Relaxed point defects in RhGaIn2 (P42/mnm)

Each is one defect in a periodic cell, named by the atoms that it adds and removes. Nearby atoms may have rearranged, and its site needn't be the most stable one. Unless it was free, the lattice is the bulk crystal's, which may come from another functional.

One interstitial H atom (Ga8HIn16Rh8), relaxed in r2SCAN+rVV10 with the lattice free:
33
Lattice="-6.5736 -6.5736 0 -6.6965 6.6965 0 6.6351 -0.0614 -7.472" pbc="T T T"
In -2.221 -4.375 -5.745
In 2.295 -2.301 -5.728
In -4.365 -2.232 -5.745
In -2.29 2.285 -5.728
In 0.973 0.962 -5.551
In -0.997 5.689 -5.593
In -1.128 -1.139 -5.373
In -5.412 1.274 -5.168
Ga -0.09 3.325 -3.789
Ga -3.361 6.596 -3.789
Ga -0.029 -3.31 -3.685
Rh 1.076 -1.107 -3.733
Rh -5.559 -1.046 -3.742
Ga -3.299 -0.039 -3.685
Rh -7.732 1.127 -3.741
Rh -1.097 1.065 -3.733
In -5.35 -5.361 -2.306
In -7.763 -1.077 -2.102
In -0.936 -0.946 -1.881
In -5.662 1.024 -1.923
In -4.34 -2.239 -1.746
In -8.925 2.346 -1.746
In -2.283 2.26 -1.729
In -4.426 4.403 -1.729
Ga -6.561 -3.041 -0.001
Rh -8.868 -2.182 -0.001
Ga -3.306 0.02 -0.001
Ga -9.727 0.125 -0.001
H -12.3 1.082 -0.001
Rh -11.165 2.217 -0.001
Rh -4.44 2.246 -0.001
Ga -6.666 3.38 -0.001
Rh -8.917 4.466 -0.001
